Relaxed surfaces of SmNb3O9 (Pna21)

Miller indices refer to the conventional cell with roughly a = 6.5 Å, b = 12.4 Å, c = 7.6 Å. A slab's termination, or an adsorbate's site, needn't be the most stable one. Unless it was free, the lattice is the bulk crystal's, which may come from another functional.

A (010) slab (24 Nb, 72 O and 8 Sm atoms), relaxed in r2SCAN with the first 40 atoms held:
104
Lattice="7.6212 0 0 0 12.9549 0 0 0 27.9464" pbc="T T F"
Nb 1.785 3.23 11.999
Nb 5.595 3.247 12.033
Nb 1.785 9.708 11.999
Nb 5.595 9.725 12.033
O 3.804 3.708 12.378
Sm 3.813 6.126 12.383
O 3.804 10.185 12.378
Sm 3.813 12.603 12.383
O 5.507 1.346 12.483
O 2.151 1.367 12.482
O 2.151 7.844 12.482
O 5.507 7.824 12.483
O 6.083 3.334 13.973
O 1.57 3.358 13.974
O 1.57 9.835 13.974
O 6.083 9.812 13.973
O 2.165 5.812 14.113
O 5.488 5.796 14.113
O 2.165 12.29 14.113
O 5.488 12.273 14.113
O 0.02 1.07 14.151
O 0.02 7.547 14.151
O 3.83 1.287 14.461
O 3.83 7.764 14.461
Nb 5.769 1.341 14.693
Nb 1.913 1.365 14.687
Nb 1.913 7.843 14.687
Nb 5.769 7.818 14.693
Nb 1.913 4.604 15.587
Nb 5.769 4.579 15.581
Nb 1.913 11.081 15.587
Nb 5.769 11.057 15.581
O 3.83 4.526 15.814
O 3.83 11.003 15.814
O 0.02 4.309 16.123
O 0.02 10.786 16.123
O 2.165 2.574 16.161
O 5.488 2.557 16.162
O 5.488 9.034 16.162
O 2.165 9.051 16.161
O 5.621 0.242 7.676
O 2.041 6.729 7.681
O 5.697 3.983 7.833
O 1.967 10.475 7.817
O 3.884 2.103 7.852
O 0.086 2.179 7.938
O 1.962 4.123 7.865
O 3.775 8.58 7.852
O 7.577 8.661 7.929
O 5.687 10.585 7.865
Nb 5.952 2.021 8.417
Nb 2.167 2.275 8.385
Nb 1.71 8.511 8.416
Nb 5.498 8.735 8.375
O 5.781 6.808 8.607
O 1.879 0.354 8.653
Nb 1.925 5.533 9.121
Nb 5.737 11.998 9.116
Nb 5.736 5.075 9.297
Nb 1.927 11.554 9.289
O 0.026 11.557 9.533
O 0.01 5.087 9.553
O 6.34 0.814 9.934
O 3.724 5.52 9.859
O 1.309 7.302 9.934
O 3.935 11.986 9.859
O 5.397 3.073 10.1
O 2.254 9.572 10.091
O 2.321 2.704 10.171
O 5.347 9.137 10.17
O 1.689 5.1 11.55
O 5.909 5.174 11.492
O 5.974 11.551 11.546
O 1.723 11.656 11.496
O 7.604 2.77 11.712
O 0 9.24 11.712
Sm 7.585 0.304 11.795
Sm 0.042 6.781 11.794
O 1.645 0.086 16.272
O 6.174 0.106 16.297
O 1.495 6.596 16.297
O 6.026 6.553 16.269
Sm 3.808 2.875 17.819
O 5.563 4.535 17.781
O 2.164 4.585 17.828
Sm 3.854 9.354 17.819
O 2.101 11.022 17.791
O 5.504 11.053 17.822
Nb 5.871 0.115 18.163
O 3.954 0.433 18.175
Nb 1.793 6.598 18.164
O 3.711 6.915 18.164
Sm 0.082 3.527 18.302
Sm 7.586 10.004 18.304
Nb 5.677 6.441 18.652
Nb 1.986 12.921 18.662
O 6.116 1.848 18.759
O 1.689 1.876 18.787
O 0.123 5.872 18.841
O 1.556 8.33 18.766
O 5.981 8.348 18.785
O 7.538 12.346 18.848
O 5.265 5.881 20.226
O 2.393 12.369 20.24

A (110) slab (24 Nb, 72 O and 8 Sm atoms), relaxed in r2SCAN with the first 38 atoms held:
104
Lattice="7.6212 0 0 0 14.0655 0 0 0 27.7106" pbc="T T F"
O 1.57 3.284 11.776
O 6.083 3.272 11.797
O 0.02 5.63 11.922
O 2.272 10.217 11.966
O 5.381 10.207 11.988
O 1.678 12.518 12.285
O 5.976 12.51 12.299
O 2.151 7.248 12.427
O 5.507 7.238 12.445
O 2.151 1.044 12.857
O 5.507 1.035 12.875
Sm 0.003 13.901 13.374
O 2.165 4.864 13.48
O 5.488 4.858 13.495
Sm 0.003 7.521 13.712
O 3.83 2.763 13.839
Nb 1.958 11.072 13.813
Nb 5.724 11.066 13.837
O 3.831 11.677 13.822
O 0.02 2.388 13.889
Nb 1.913 3 13.874
Nb 5.769 2.994 13.898
O 0.019 11.303 13.872
Sm 3.813 6.545 13.998
O 1.678 9.208 14.216
O 5.976 9.201 14.231
Sm 3.813 0.164 14.337
O 1.696 13.031 14.835
O 5.962 13.022 14.854
O 1.696 6.827 15.266
O 5.962 6.818 15.283
O 5.488 1.547 15.426
O 2.165 1.556 15.412
O 6.083 3.848 15.744
O 1.57 3.858 15.723
O 3.831 8.436 15.788
O 2.272 10.793 15.914
O 5.381 10.781 15.934
O 2.41 7.724 7.645
O 0.02 5.83 7.69
O 5.246 7.72 7.661
O 3.826 5.359 7.764
Nb 1.906 6.122 8.257
Nb 5.767 6.124 8.276
Sm 3.822 9.457 8.492
Sm 3.829 3.155 8.888
O 1.836 2.068 9.148
O 5.821 2.065 9.157
O 1.783 9.84 9.524
O 5.859 9.841 9.533
O 2.158 4.622 9.612
O 5.499 4.619 9.621
O 3.824 11.426 9.909
O 1.511 6.893 9.965
O 6.16 6.89 9.98
O 2.211 13.57 10.031
O 5.436 13.564 10.047
O 0.012 11.772 10.15
O 3.822 8.348 10.431
Nb 1.913 11.789 10.556
Nb 5.743 11.782 10.568
Nb 1.898 1.291 10.786
Nb 5.743 1.288 10.794
O 3.825 1.857 10.8
Nb 1.842 8.58 11.013
Nb 5.704 8.571 11.012
O 0.013 0.87 11.168
Nb 1.888 5.193 11.473
Nb 5.776 5.179 11.49
O 3.83 5.419 11.556
O 0.003 8.67 11.582
O 3.814 5.396 16.128
O 0.02 8.647 16.155
Nb 1.965 8.887 16.221
Nb 5.698 8.873 16.238
O 3.824 13.195 16.543
Nb 1.894 5.495 16.699
Nb 5.653 5.485 16.697
O 0.015 12.209 16.91
Nb 1.932 12.778 16.917
Nb 5.709 12.775 16.925
Nb 1.932 2.284 17.142
Nb 5.723 2.277 17.154
O 0.012 5.717 17.28
O 3.823 2.293 17.561
O 1.626 0.501 17.664
O 6.022 0.495 17.679
O 2.35 7.175 17.73
O 5.321 7.173 17.745
O 0.014 2.639 17.801
O 1.688 9.446 18.089
O 5.968 9.444 18.098
O 2.049 4.224 18.177
O 5.594 4.225 18.187
O 2.01 12 18.554
O 5.646 11.997 18.563
Sm 0.018 10.91 18.823
Sm 0.012 4.609 19.219
Nb 1.956 7.942 19.435
Nb 5.717 7.944 19.453
O 0.015 8.706 19.947
O 1.435 6.346 20.05
O 3.831 8.235 20.021
O 6.221 6.342 20.066

A (010) slab (12 Nb, 36 O and 4 Sm atoms), relaxed in r2SCAN:
52
Lattice="6.4774 0 0 0 7.6212 0 0 0 27.0566" pbc="T T F"
O 1.703 0.009 7.28
O 1.082 3.819 7.577
Nb 1.25 1.84 7.904
Nb 1.251 5.797 7.903
O 6.02 1.414 8.132
O 6.021 6.224 8.131
O 3.251 2.224 8.436
O 3.252 5.414 8.436
O 1.284 1.638 9.867
O 1.284 5.998 9.867
O 3.641 0.007 10.109
Sm 6.009 0.007 10.107
Nb 3.31 1.965 10.236
Nb 3.308 5.663 10.237
O 2.69 3.817 10.695
O 5.126 2.166 10.797
O 5.127 5.47 10.797
Sm 0.342 3.817 10.925
O 3.129 1.643 12.38
O 0.644 5.534 12.45
O 3.129 5.994 12.38
O 5.358 0.008 12.544
O 0.644 2.102 12.45
O 5.191 3.818 12.851
Nb 5.091 1.879 13.126
Nb 5.092 5.757 13.126
Nb 1.853 1.879 13.931
Nb 1.853 5.757 13.931
O 1.952 3.818 14.205
O 2.12 0.008 14.513
O 3.883 2.102 14.607
O 3.883 5.534 14.607
O 6.367 1.643 14.676
O 6.368 5.994 14.676
Sm 3.581 3.817 16.132
O 1.888 2.166 16.259
O 1.888 5.47 16.259
O 5.929 3.817 16.362
Nb 0.071 1.965 16.82
Nb 0.07 5.663 16.82
O 0.402 0.007 16.947
Sm 2.771 0.007 16.949
O 4.522 1.638 17.189
O 4.523 5.998 17.19
O 0.012 2.224 18.621
O 0.014 5.414 18.621
O 2.781 1.414 18.924
O 2.782 6.224 18.925
Nb 4.489 1.84 19.152
Nb 4.49 5.797 19.153
O 4.321 3.819 19.48
O 4.941 0.009 19.777

A (011) slab (24 Nb, 72 O and 8 Sm atoms), relaxed in r2SCAN with the first 38 atoms held:
104
Lattice="6.4774 0 0 0 14.6275 0 0 0 28.3921" pbc="T T F"
Nb 4.579 0.093 11.892
O 6.008 3.649 11.884
Sm 3.59 3.658 11.889
Nb 5.137 7.407 11.892
O 3.708 10.963 11.884
Sm 6.126 10.972 11.889
O 3.92 6.007 12.417
Nb 1.898 6.648 12.355
O 5.796 13.32 12.417
Nb 1.341 13.962 12.355
O 6.382 6.197 12.998
O 3.334 13.511 12.998
O 4.309 1.531 13.208
O 5.407 8.844 13.208
O 1.892 4.626 13.282
O 1.346 11.939 13.282
Nb 6.469 4.287 13.592
Nb 3.247 11.601 13.592
O 4.605 4.065 14.157
O 2.169 7.162 14.235
O 5.111 11.379 14.157
O 1.07 14.475 14.235
O 0.119 2.49 14.439
O 3.12 9.804 14.439
O 2.574 2.681 15.019
O 0.665 9.994 15.019
Nb 4.604 2.06 15.103
Nb 5.112 9.373 15.103
O 0.469 5.016 15.514
Sm 2.887 5.016 15.524
Sm 0.352 12.33 15.524
O 2.77 12.33 15.514
Nb 1.365 1.291 15.572
Nb 1.873 8.605 15.572
O 3.358 0.504 15.651
O 6.358 7.818 15.651
O 5.812 0.933 16.086
O 3.904 8.247 16.086
O 4.622 5.832 7.225
O 5.094 13.146 7.225
O 2.395 3.121 7.905
O 0.844 10.435 7.905
O 0.828 5.932 8.396
O 2.411 13.246 8.396
Nb 5.309 5.369 8.725
Nb 4.407 12.682 8.725
O 6.353 3.681 8.996
O 3.363 10.994 8.996
O 0.487 0.946 9.111
Sm 2.725 1.051 9.124
Nb 1.883 4.41 9.051
O 2.751 8.26 9.111
Sm 0.513 8.365 9.124
Nb 1.356 11.724 9.051
O 3.807 4.552 9.642
O 5.91 11.866 9.642
O 5.296 6.812 10.025
O 4.42 14.126 10.025
Nb 6.412 2.175 10.301
Nb 3.304 9.489 10.301
O 4.51 1.95 10.471
O 1.825 2.889 10.458
O 5.206 9.264 10.471
O 1.413 10.202 10.458
O 1.834 5.498 10.887
O 1.404 12.812 10.887
O 2.549 0.561 11.455
O 0.69 7.875 11.455
O 0.027 0.871 11.808
O 3.211 8.185 11.808
O 4.504 3.226 16.649
O 5.212 10.54 16.649
Nb 6.471 6.252 16.836
Nb 3.245 13.566 16.836
O 4.584 5.832 16.964
O 1.848 6.914 16.968
O 5.132 13.146 16.964
O 1.391 14.227 16.968
O 1.144 2.164 17.354
O 2.095 9.478 17.354
O 2.424 4.368 17.746
O 0.814 11.682 17.746
Sm 6.089 0.327 18.371
O 0.017 4.879 18.376
Sm 3.627 7.64 18.371
O 3.222 12.193 18.376
O 3.757 0.319 18.472
Nb 4.405 4.213 18.479
O 5.959 7.633 18.472
Nb 5.311 11.526 18.479
Nb 1.149 3.305 18.764
Nb 2.09 10.619 18.764
O 5.622 2.748 19.169
O 4.094 10.061 19.169
O 4.092 5.648 19.509
O 5.624 12.962 19.509
O 2.973 3.168 19.731
O 0.266 10.482 19.731
O 1.201 1.302 19.833
O 2.038 8.616 19.833
Nb 3.078 1.217 20.003
Nb 0.161 8.531 20.003
O 3.68 0.602 21.483
O 6.036 7.916 21.483

A (100) slab (24 Nb, 72 O and 8 Sm atoms), relaxed in r2SCAN with the first 40 atoms held:
104
Lattice="7.6212 0 0 0 12.4852 0 0 0 28.5324" pbc="T T F"
O 0.019 10.04 11.904
Nb 1.958 9.808 11.958
Nb 5.724 9.814 11.982
O 1.696 12.018 11.964
O 5.962 12.019 11.984
Nb 1.913 3.571 12.491
Nb 5.769 3.566 12.515
O 2.151 5.776 12.489
O 5.507 5.775 12.509
O 3.83 3.798 12.569
O 0.02 4.107 12.786
O 1.678 8.339 13.174
O 5.976 8.34 13.191
O 3.804 0.362 13.387
Sm 0.003 6.61 13.504
O 1.57 1.958 13.737
Nb 5.595 0.017 13.847
O 6.083 1.957 13.76
Nb 1.785 12.468 13.864
O 2.272 10.528 13.951
O 5.381 10.527 13.975
Sm 3.813 5.875 14.207
O 7.615 12.123 14.325
O 2.165 4.145 14.521
O 5.488 4.146 14.538
O 3.831 8.378 14.926
O 0.019 8.687 15.143
O 1.696 6.71 15.202
O 5.962 6.709 15.222
Nb 1.958 8.92 15.197
Nb 5.724 8.914 15.221
O 2.151 0.467 15.728
O 5.507 0.467 15.748
Nb 1.913 2.671 15.729
O 3.83 2.445 15.807
Nb 5.769 2.677 15.754
O 0.02 2.135 16.025
O 1.678 10.388 16.413
O 5.976 10.388 16.429
O 3.804 5.88 16.625
O 2.026 3.449 7.732
O 5.602 3.476 7.751
Sm 3.797 4.741 8.118
O 0.041 8.813 8.27
O 3.841 8.986 8.271
O 1.943 6.785 8.706
O 5.738 6.806 8.703
Nb 1.938 8.743 8.871
Nb 5.726 8.74 8.88
O 2.235 0.608 9.154
O 5.404 0.624 9.164
Nb 1.893 2.417 9.276
Nb 5.739 2.437 9.289
O 3.815 2.999 9.518
O 0.008 1.985 9.56
O 1.63 10.358 9.83
O 6.046 10.362 9.827
O 3.823 5.798 10.241
Sm 0.006 12.108 10.263
O 1.516 4.295 10.39
O 6.132 4.299 10.412
Nb 1.816 6.116 10.624
Nb 5.686 6.096 10.625
O 2.263 8.2 10.705
O 5.399 8.208 10.717
Sm 3.816 0.298 10.981
O 0.002 6.63 10.993
O 2.19 2.086 11.321
O 5.455 2.09 11.338
O 3.834 10.34 11.601
Sm 0.007 12.029 16.716
O 1.566 4.274 16.924
O 6.079 4.277 16.943
Nb 1.923 6.261 17.161
Nb 5.644 6.257 17.165
O 2.279 8.183 17.169
O 5.364 8.184 17.184
Sm 3.819 0.351 17.462
O 0.001 6.6 17.529
O 2.234 2.129 17.7
O 5.416 2.129 17.712
O 3.823 10.295 18.321
O 0.013 10.19 18.408
O 1.642 12.284 18.396
O 6.001 12.282 18.404
Nb 1.91 9.734 18.659
Nb 5.734 9.745 18.678
Nb 1.939 3.526 18.967
Nb 5.705 3.528 18.979
O 2.052 5.686 18.991
O 5.575 5.691 18.999
O 3.819 3.773 19.3
O 0.005 4.121 19.386
O 1.534 8.285 19.636
O 6.108 8.293 19.651
Sm 0.005 6.523 19.778
O 3.819 0.41 20.011
Nb 1.832 0.11 20.177
Nb 5.813 0.118 20.183
O 1.754 2.188 20.248
O 5.879 2.188 20.264
O 2.091 10.758 20.415
O 5.548 10.764 20.426
O 0.011 0.14 20.859
